Relaxed structures from a DFT study of Ga on Si's site next to N on O's site in SiO2 (P3221)

They can include metastable forms, forms that only their symmetry keeps from distorting, and reference structures, such as a clean host or a free molecule. Many lattices were held, and may come from another functional. Learned potentials proposed many of the starting structures, and made any amorphous part.

A supercell with the defect (1 Ga, 1 N, 47 O and 23 Si atoms, charge -1, net moment 1 μB), relaxed in r2SCAN:
72
Lattice="0 -8.5203 -5.416 0 8.5203 -5.416 9.8384 0 -5.416" pbc="T T T"
O 8.228 0.612 -13.815
O 6.312 -1.138 -13.28
O 8.784 3.06 -13.168
Si 7.263 0.014 -12.669
Si 9.715 -4.301 -12.61
Si 9.711 4.241 -12.602
O 8.771 -3.143 -12.016
O 6.356 1.14 -11.961
O 8.767 5.399 -12.001
O 8.186 -0.642 -11.504
O 5.732 3.645 -11.489
O 3.172 -0.582 -11.434
Si 3.71 -1.999 -10.873
Si 8.665 -2.033 -10.851
Si 8.655 6.54 -10.861
Si 6.273 2.277 -10.824
O 8.002 -5.939 -10.257
O 2.859 2.492 -10.251
O 5.172 -1.783 -10.23
O 7.726 2.541 -10.175
O 7.636 -2.559 -9.728
O 2.728 -2.526 -9.699
O 5.277 1.779 -9.656
O 7.641 6.031 -9.711
O 0.493 1.797 -9.475
Si 6.182 -2.31 -9.082
Si 6.193 6.3 -9.054
Si 8.786 -6.506 -9.005
Si 1.283 -2.268 -9.032
Si 3.814 2.018 -9.026
Si 8.716 1.965 -9.03
O 8.197 0.552 -8.462
O 5.608 4.921 -8.478
O 0.797 -3.653 -8.363
O 5.636 -3.675 -8.413
O 3.264 0.629 -8.41
O 6.305 -1.205 -7.92
O 1.375 -1.125 -7.89
O 3.828 3.138 -7.866
O 3.77 -5.416 -7.795
O 8.813 3.057 -7.843
Si 2.311 0.027 -7.256
Si 7.192 0.001 -7.294
Si 4.746 -4.275 -7.205
Si 4.737 4.331 -7.234
O 6.227 1.141 -6.783
O 3.72 5.492 -6.699
O 1.393 1.178 -6.601
O 1.257 -7.404 -6.488
O 3.831 -3.123 -6.537
O 3.215 -0.607 -6.079
O 8.135 -0.617 -6.112
O 0.827 -4.877 -6.019
O 0.836 3.68 -6.011
O 5.67 3.911 -6.031
Si 3.744 -1.969 -5.408
Si 1.349 2.271 -5.409
Ga 6.286 2.322 -5.396
Si 1.343 -6.254 -5.348
O 5.197 -1.669 -4.786
O 2.807 2.485 -4.764
O 0.263 6.763 -4.761
O 0.268 -1.79 -4.748
O 0.337 1.744 -4.266
O 2.74 -2.444 -4.231
N 5.339 1.593 -3.956
Si 1.273 -2.274 -3.581
Si 3.744 1.958 -3.538
O 0.788 -3.686 -2.969
O 3.037 0.623 -2.956
O 1.278 -1.191 -2.377
Si 2.187 -0.01 -1.751

A supercell with the defect (1 Ga, 1 N, 47 O and 23 Si atoms, charge -1, net moment 1 μB), relaxed in HSE06:
72
Lattice="0 -8.5203 -5.416 0 8.5203 -5.416 9.8384 0 -5.416" pbc="T T T"
O 8.225 0.626 -13.807
O 6.321 -1.131 -13.288
O 8.792 3.069 -13.174
Si 7.268 0.013 -12.668
Si 9.721 -4.301 -12.611
Si 9.721 4.241 -12.602
O 8.78 -3.151 -12.007
O 8.781 5.39 -11.988
O 6.36 1.126 -11.949
O 8.191 -0.653 -11.516
O 5.734 3.629 -11.5
O 3.177 -0.592 -11.442
Si 3.706 -2.004 -10.874
Si 8.661 -2.038 -10.851
Si 8.654 6.534 -10.86
Si 6.269 2.269 -10.824
O 7.986 -5.937 -10.244
O 5.158 -1.786 -10.218
O 2.846 2.489 -10.246
O 7.713 2.539 -10.167
O 7.621 -2.56 -9.743
O 2.712 -2.529 -9.713
O 5.265 1.781 -9.663
O 7.627 6.032 -9.724
O 0.48 1.798 -9.482
Si 6.179 -2.305 -9.081
Si 6.191 6.303 -9.052
Si 8.78 -6.499 -9.003
Si 1.28 -2.263 -9.03
Si 3.809 2.025 -9.029
Si 8.713 1.972 -9.033
O 8.203 0.563 -8.455
O 5.618 4.929 -8.465
O 5.64 -3.663 -8.401
O 0.801 -3.642 -8.354
O 3.267 0.642 -8.402
O 6.317 -1.196 -7.932
O 1.389 -1.119 -7.898
O 8.821 3.067 -7.856
O 3.83 3.151 -7.881
O 3.77 -5.401 -7.804
Si 2.321 0.026 -7.256
Si 7.203 0 -7.295
Si 4.75 -4.275 -7.204
Si 4.74 4.329 -7.235
O 6.244 1.13 -6.769
O 3.73 5.487 -6.695
O 1.402 1.166 -6.592
O 1.26 -7.418 -6.478
O 3.842 -3.13 -6.526
O 3.227 -0.617 -6.091
O 8.146 -0.629 -6.124
O 0.828 -4.892 -6.029
O 0.848 3.668 -6.024
O 5.661 3.887 -6.037
Si 3.742 -1.973 -5.407
Si 1.349 2.264 -5.411
Ga 6.286 2.314 -5.398
Si 1.337 -6.263 -5.349
O 5.184 -1.669 -4.771
O 2.798 2.481 -4.756
O 0.252 -1.788 -4.735
O 0.249 6.765 -4.744
O 0.325 1.747 -4.28
O 2.725 -2.442 -4.245
N 5.332 1.603 -3.958
Si 1.268 -2.268 -3.582
Si 3.741 1.967 -3.535
O 0.791 -3.675 -2.962
O 3.042 0.637 -2.942
O 1.289 -1.184 -2.385
Si 2.194 -0.011 -1.75

A supercell with the defect (1 Ga, 1 N, 47 O and 23 Si atoms, charge -1, net moment 1 μB), relaxed in PBEsol:
72
Lattice="0 -8.5203 -5.416 0 8.5203 -5.416 9.8384 0 -5.416" pbc="T T T"
O 8.224 0.591 -13.838
O 6.288 -1.149 -13.265
O 8.77 3.044 -13.153
Si 7.248 0.019 -12.677
Si 9.705 -4.297 -12.609
Si 9.703 4.24 -12.601
O 8.754 -3.123 -12.034
O 6.334 1.162 -11.986
O 8.748 5.409 -12.015
O 8.175 -0.615 -11.492
O 5.731 3.673 -11.467
O 3.172 -0.563 -11.421
Si 3.717 -1.992 -10.873
Si 8.666 -2.016 -10.852
Si 8.657 6.546 -10.859
Si 6.275 2.286 -10.824
O 8.009 -5.923 -10.271
O 2.872 2.505 -10.26
O 5.191 -1.764 -10.243
O 7.743 2.55 -10.189
O 7.655 -2.559 -9.709
O 2.748 -2.535 -9.683
O 7.662 6.021 -9.689
O 5.292 1.768 -9.642
O 0.503 1.786 -9.469
Si 6.186 -2.309 -9.078
Si 6.196 6.287 -9.051
Si 8.784 -6.51 -9.01
Si 1.287 -2.275 -9.033
Si 3.816 2.013 -9.023
Si 8.718 1.961 -9.027
O 8.193 0.535 -8.472
O 5.613 4.894 -8.485
O 0.793 -3.674 -8.383
O 5.637 -3.69 -8.427
O 3.259 0.609 -8.425
O 6.284 -1.209 -7.897
O 1.358 -1.14 -7.871
O 3.772 -5.44 -7.784
O 8.791 3.049 -7.824
O 3.815 3.124 -7.844
Si 2.302 0.026 -7.254
Si 7.182 0.008 -7.287
Si 4.742 -4.276 -7.206
Si 4.735 4.325 -7.224
O 6.214 1.166 -6.79
O 3.712 5.502 -6.713
O 3.806 -3.116 -6.561
O 1.374 1.188 -6.614
O 1.249 -7.386 -6.511
O 3.215 -0.589 -6.062
O 8.129 -0.595 -6.092
O 0.826 -4.852 -6.004
O 0.836 3.699 -5.997
O 5.666 3.921 -6.001
Si 1.346 -6.246 -5.35
Si 3.745 -1.969 -5.411
Si 1.355 2.277 -5.407
Ga 6.288 2.328 -5.387
O 0.285 -1.771 -4.766
O 5.215 -1.675 -4.805
O 2.831 2.491 -4.781
O 0.283 6.774 -4.779
O 2.754 -2.459 -4.219
O 0.355 1.739 -4.246
N 5.368 1.567 -3.952
Si 1.274 -2.278 -3.583
Si 3.764 1.942 -3.549
O 0.78 -3.703 -2.986
O 3.042 0.597 -2.981
O 1.264 -1.201 -2.362
Si 2.186 -0.009 -1.756

A supercell with the defect (1 Ga, 1 N, 47 O and 23 Si atoms, charge -1, net moment 1 μB), relaxed in RPBE:
72
Lattice="0 -8.5203 -5.416 0 8.5203 -5.416 9.8384 0 -5.416" pbc="T T T"
O 8.223 0.576 -13.843
O 6.282 -1.166 -13.249
O 8.752 3.042 -13.144
Si 7.242 0.016 -12.671
Si 9.698 -4.293 -12.616
Si 9.694 4.244 -12.605
O 8.748 -3.104 -12.053
O 6.312 1.164 -11.995
O 8.737 5.425 -12.03
O 8.176 -0.593 -11.47
O 5.729 3.689 -11.464
O 3.181 -0.54 -11.411
Si 3.729 -1.978 -10.871
Si 8.676 -2.008 -10.851
Si 8.666 6.554 -10.855
Si 6.27 2.291 -10.826
O 8.02 -5.917 -10.274
O 2.877 2.517 -10.266
O 5.214 -1.746 -10.25
O 7.749 2.553 -10.201
O 7.678 -2.571 -9.697
O 2.77 -2.536 -9.671
O 7.685 6.007 -9.674
O 5.296 1.764 -9.634
O 0.511 1.779 -9.461
Si 6.197 -2.32 -9.079
Si 6.206 6.276 -9.051
Si 8.784 -6.516 -9.008
Si 1.297 -2.28 -9.032
Si 3.812 2.01 -9.02
Si 8.714 1.958 -9.025
O 8.191 0.522 -8.475
O 5.612 4.874 -8.503
O 0.795 -3.694 -8.402
O 5.637 -3.715 -8.45
O 3.255 0.595 -8.431
O 6.282 -1.236 -7.876
O 3.75 -5.444 -7.774
O 1.35 -1.156 -7.85
O 3.795 3.12 -7.831
O 8.765 3.051 -7.816
Si 7.173 0.002 -7.283
Si 4.734 -4.274 -7.214
Si 2.296 0.024 -7.246
Si 4.728 4.329 -7.227
O 6.184 1.155 -6.805
O 3.706 5.519 -6.722
O 3.799 -3.098 -6.582
O 1.355 1.189 -6.616
O 1.233 -7.381 -6.519
O 8.128 -0.574 -6.069
O 0.825 -4.837 -6.002
O 3.221 -0.567 -6.043
O 0.832 3.714 -5.991
O 5.67 3.945 -6.002
Si 1.343 -6.24 -5.352
Si 3.756 -1.962 -5.412
Si 1.353 2.284 -5.405
Ga 6.283 2.329 -5.389
O 0.308 -1.759 -4.779
O 5.238 -1.67 -4.817
O 2.841 2.502 -4.795
O 0.303 6.786 -4.788
O 2.775 -2.47 -4.211
O 0.364 1.739 -4.23
N 5.364 1.549 -3.943
Si 1.284 -2.284 -3.584
Si 3.757 1.94 -3.548
O 0.78 -3.718 -3.001
O 3.033 0.583 -2.995
O 1.257 -1.214 -2.35
Si 2.18 -0.009 -1.755
